Relaxed structures: Fe7Al2

Biaxial strain was applied to Fe7Al2 in the (0001) plane. Positive strain is tensile. Indices refer to the conventional cell of the ordered crystal (P-3m1). On the cubic axes of the simpler crystal in which Al and Fe aren't told apart, (0001) is of the type {111}. The atoms and the rest of the lattice relaxed, so that the only stress is the imposed one.

Fe7Al2 (P-3m1), spin-polarized, relaxed in r2SCAN (our DFT code):
{"group": "P-3m1", "cell": {"a": 4.096, "c": 7.456}, "sites": [["Al", "2d", "1/3", "2/3", 0.7705], ["Fe", "1a", 0, 0, 0], ["Fe", "2c", 0, 0, 0.3398], ["Fe", "2d", "1/3", "2/3", 0.1059], ["Fe", "2d", "1/3", "2/3", 0.4315]]}

Fe7Al2 (P-3m1), spin-polarized, relaxed in r2SCAN-L (VASP):
{"group": "P-3m1", "cell": {"a": 4.074, "c": 7.419}, "sites": [["Al", "2d", "1/3", "2/3", 0.7717], ["Fe", "1a", 0, 0, 0], ["Fe", "2c", 0, 0, 0.34], ["Fe", "2d", "1/3", "2/3", 0.1058], ["Fe", "2d", "1/3", "2/3", 0.4315]]}

Fe7Al2 (P-3m1), spin-polarized, relaxed in HSE12s (our DFT code):
{"group": "P-3m1", "cell": {"a": 4.306, "c": 7.621}, "sites": [["Al", "2d", "1/3", "2/3", 0.7779], ["Fe", "1a", 0, 0, 0], ["Fe", "2c", 0, 0, 0.3413], ["Fe", "2d", "1/3", "2/3", 0.1049], ["Fe", "2d", "1/3", "2/3", 0.4339]]}

Fe7Al2 (P-3m1), spin-polarized, relaxed in HSE06 (our DFT code):
{"group": "P-3m1", "cell": {"a": 4.182, "c": 7.551}, "sites": [["Al", "2d", "1/3", "2/3", 0.7818], ["Fe", "1a", 0, 0, 0], ["Fe", "2c", 0, 0, 0.3411], ["Fe", "2d", "1/3", "2/3", 0.1118], ["Fe", "2d", "1/3", "2/3", 0.4357]]}

Fe7Al2 (P-3m1), +1.2% biaxial strain in the (0001) plane, spin-polarized, relaxed in r2SCAN (our DFT code):
{"group": "P-3m1", "cell": {"a": 4.145, "c": 7.429}, "sites": [["Al", "2d", "1/3", "2/3", 0.7709], ["Fe", "1a", 0, 0, 0], ["Fe", "2c", 0, 0, 0.3392], ["Fe", "2d", "1/3", "2/3", 0.1071], ["Fe", "2d", "1/3", "2/3", 0.4315]]}

Fe7Al2 (P-3m1), +1.2% biaxial strain in the (0001) plane, spin-polarized, relaxed in PBEsol (our DFT code):
{"group": "P-3m1", "cell": {"a": 4.056, "c": 7.305}, "sites": [["Al", "2d", "1/3", "2/3", 0.7744], ["Fe", "1a", 0, 0, 0], ["Fe", "2c", 0, 0, 0.3405], ["Fe", "2d", "1/3", "2/3", 0.1086], ["Fe", "2d", "1/3", "2/3", 0.433]]}

Fe7Al2 (P-3m1), +1.2% biaxial strain in the (0001) plane, spin-polarized, relaxed in r2SCAN-L (VASP):
{"group": "P-3m1", "cell": {"a": 4.123, "c": 7.384}, "sites": [["Al", "2d", "1/3", "2/3", 0.7718], ["Fe", "1a", 0, 0, 0], ["Fe", "2c", 0, 0, 0.3395], ["Fe", "2d", "1/3", "2/3", 0.1066], ["Fe", "2d", "1/3", "2/3", 0.4314]]}

Fe7Al2 (P-3m1), +1.2% biaxial strain in the (0001) plane, spin-polarized, relaxed in HSE12s (our DFT code):
{"group": "P-3m1", "cell": {"a": 4.313, "c": 7.621}, "sites": [["Al", "2d", "1/3", "2/3", 0.7776], ["Fe", "1a", 0, 0, 0], ["Fe", "2c", 0, 0, 0.3413], ["Fe", "2d", "1/3", "2/3", 0.1047], ["Fe", "2d", "1/3", "2/3", 0.4337]]}

Fe7Al2 (P-3m1), +1.2% biaxial strain in the (0001) plane, spin-polarized, relaxed in HSE06 (our DFT code):
{"group": "P-3m1", "cell": {"a": 4.234, "c": 7.528}, "sites": [["Al", "2d", "1/3", "2/3", 0.7823], ["Fe", "1a", 0, 0, 0], ["Fe", "2c", 0, 0, 0.3405], ["Fe", "2d", "1/3", "2/3", 0.1125], ["Fe", "2d", "1/3", "2/3", 0.4361]]}

Fe7Al2 (P-3m1), +2.4% biaxial strain in the (0001) plane, spin-polarized, relaxed in r2SCAN (our DFT code):
{"group": "P-3m1", "cell": {"a": 4.194, "c": 7.405}, "sites": [["Al", "2d", "1/3", "2/3", 0.7714], ["Fe", "1a", 0, 0, 0], ["Fe", "2c", 0, 0, 0.3388], ["Fe", "2d", "1/3", "2/3", 0.1083], ["Fe", "2d", "1/3", "2/3", 0.4316]]}

Fe7Al2 (P-3m1), +2.4% biaxial strain in the (0001) plane, spin-polarized, relaxed in PBEsol (our DFT code):
{"group": "P-3m1", "cell": {"a": 4.104, "c": 7.279}, "sites": [["Al", "2d", "1/3", "2/3", 0.7741], ["Fe", "1a", 0, 0, 0], ["Fe", "2c", 0, 0, 0.3401], ["Fe", "2d", "1/3", "2/3", 0.1089], ["Fe", "2d", "1/3", "2/3", 0.4326]]}

Fe7Al2 (P-3m1), +2.4% biaxial strain in the (0001) plane, spin-polarized, relaxed in r2SCAN-L (VASP):
{"group": "P-3m1", "cell": {"a": 4.172, "c": 7.357}, "sites": [["Al", "2d", "1/3", "2/3", 0.7719], ["Fe", "1a", 0, 0, 0], ["Fe", "2c", 0, 0, 0.339], ["Fe", "2d", "1/3", "2/3", 0.1073], ["Fe", "2d", "1/3", "2/3", 0.4314]]}

Fe7Al2 (P-3m1), +2.4% biaxial strain in the (0001) plane, spin-polarized, relaxed in HSE12s (our DFT code):
{"group": "P-3m1", "cell": {"a": 4.364, "c": 7.619}, "sites": [["Al", "2d", "1/3", "2/3", 0.7766], ["Fe", "1a", 0, 0, 0], ["Fe", "2c", 0, 0, 0.3411], ["Fe", "2d", "1/3", "2/3", 0.104], ["Fe", "2d", "1/3", "2/3", 0.4331]]}

Fe7Al2 (P-3m1), +2.4% biaxial strain in the (0001) plane, spin-polarized, relaxed in HSE06 (our DFT code):
{"group": "P-3m1", "cell": {"a": 4.285, "c": 7.516}, "sites": [["Al", "2d", "1/3", "2/3", 0.7829], ["Fe", "1a", 0, 0, 0], ["Fe", "2c", 0, 0, 0.3401], ["Fe", "2d", "1/3", "2/3", 0.113], ["Fe", "2d", "1/3", "2/3", 0.4366]]}

Fe7Al2 (P-3m1), +3.6% biaxial strain in the (0001) plane, spin-polarized, relaxed in r2SCAN (our DFT code):
{"group": "P-3m1", "cell": {"a": 4.244, "c": 7.385}, "sites": [["Al", "2d", "1/3", "2/3", 0.7718], ["Fe", "1a", 0, 0, 0], ["Fe", "2c", 0, 0, 0.3384], ["Fe", "2d", "1/3", "2/3", 0.1094], ["Fe", "2d", "1/3", "2/3", 0.4317]]}

Fe7Al2 (P-3m1), +3.6% biaxial strain in the (0001) plane, spin-polarized, relaxed in PBEsol (our DFT code):
{"group": "P-3m1", "cell": {"a": 4.152, "c": 7.257}, "sites": [["Al", "2d", "1/3", "2/3", 0.7737], ["Fe", "1a", 0, 0, 0], ["Fe", "2c", 0, 0, 0.3397], ["Fe", "2d", "1/3", "2/3", 0.1091], ["Fe", "2d", "1/3", "2/3", 0.4322]]}

Fe7Al2 (P-3m1), +3.6% biaxial strain in the (0001) plane, spin-polarized, relaxed in HSE12s (our DFT code):
{"group": "P-3m1", "cell": {"a": 4.415, "c": 7.618}, "sites": [["Al", "2d", "1/3", "2/3", 0.7755], ["Fe", "1a", 0, 0, 0], ["Fe", "2c", 0, 0, 0.3409], ["Fe", "2d", "1/3", "2/3", 0.1033], ["Fe", "2d", "1/3", "2/3", 0.4324]]}

Fe7Al2 (P-3m1), +3.6% biaxial strain in the (0001) plane, spin-polarized, relaxed in HSE06 (our DFT code):
{"group": "P-3m1", "cell": {"a": 4.335, "c": 7.506}, "sites": [["Al", "2d", "1/3", "2/3", 0.7837], ["Fe", "1a", 0, 0, 0], ["Fe", "2c", 0, 0, 0.3397], ["Fe", "2d", "1/3", "2/3", 0.1136], ["Fe", "2d", "1/3", "2/3", 0.4371]]}

Fe7Al2 (P-3m1), +3.6% biaxial strain in the (0001) plane, other dimensions held, spin-polarized, relaxed in r2SCAN (our DFT code):
{"group": "P-3m1", "cell": {"a": 4.244, "c": 7.456}, "sites": [["Al", "2d", "1/3", "2/3", 0.7713], ["Fe", "1a", 0, 0, 0], ["Fe", "2c", 0, 0, 0.3388], ["Fe", "2d", "1/3", "2/3", 0.1092], ["Fe", "2d", "1/3", "2/3", 0.4314]]}

Fe7Al2 (P-3m1), +3.6% biaxial strain in the (0001) plane, other dimensions held, spin-polarized, relaxed in PBEsol (our DFT code):
{"group": "P-3m1", "cell": {"a": 4.152, "c": 7.333}, "sites": [["Al", "2d", "1/3", "2/3", 0.7733], ["Fe", "1a", 0, 0, 0], ["Fe", "2c", 0, 0, 0.3401], ["Fe", "2d", "1/3", "2/3", 0.1083], ["Fe", "2d", "1/3", "2/3", 0.4317]]}

Fe7Al2 (P-3m1), +3.6% biaxial strain in the (0001) plane, other dimensions held, spin-polarized, relaxed in r2SCAN-L (VASP):
{"group": "P-3m1", "cell": {"a": 4.22, "c": 7.419}, "sites": [["Al", "2d", "1/3", "2/3", 0.7716], ["Fe", "1a", 0, 0, 0], ["Fe", "2c", 0, 0, 0.3392], ["Fe", "2d", "1/3", "2/3", 0.1073], ["Fe", "2d", "1/3", "2/3", 0.431]]}

Fe7Al2 (P-3m1), +3.6% biaxial strain in the (0001) plane, other dimensions held, spin-polarized, relaxed in HSE12s (our DFT code):
{"group": "P-3m1", "cell": {"a": 4.415, "c": 7.651}, "sites": [["Al", "2d", "1/3", "2/3", 0.7756], ["Fe", "1a", 0, 0, 0], ["Fe", "2c", 0, 0, 0.3411], ["Fe", "2d", "1/3", "2/3", 0.1032], ["Fe", "2d", "1/3", "2/3", 0.4324]]}

Fe7Al2 (P-3m1), +3.6% biaxial strain in the (0001) plane, other dimensions held, spin-polarized, relaxed in HSE06 (our DFT code):
{"group": "P-3m1", "cell": {"a": 4.335, "c": 7.549}, "sites": [["Al", "2d", "1/3", "2/3", 0.7839], ["Fe", "1a", 0, 0, 0], ["Fe", "2c", 0, 0, 0.34], ["Fe", "2d", "1/3", "2/3", 0.1134], ["Fe", "2d", "1/3", "2/3", 0.437]]}
